Relaxed surfaces of KTaO2 (P63/mmc)

Miller indices refer to the conventional cell with roughly a = 3.0 Å, c = 13.0 Å. A slab's termination, or an adsorbate's site, needn't be the most stable one. Unless it was free, the lattice is the bulk crystal's, which may come from another functional.

A (0001) slab (2 K, 4 O and 2 Ta atoms), relaxed in r2SCAN with the first 3 atoms held:
8
Lattice="2.9921 0 0 -1.4961 2.5912 0 0 0 26.5463" pbc="T T F"
K 0 0 12.302
O 1.496 0.864 14.244
Ta 0 1.727 15.534
O 0 1.727 7.971
Ta 1.496 0.864 9.096
O 0 1.727 10.412
O 1.496 0.864 16.838
K 0 0 18.717
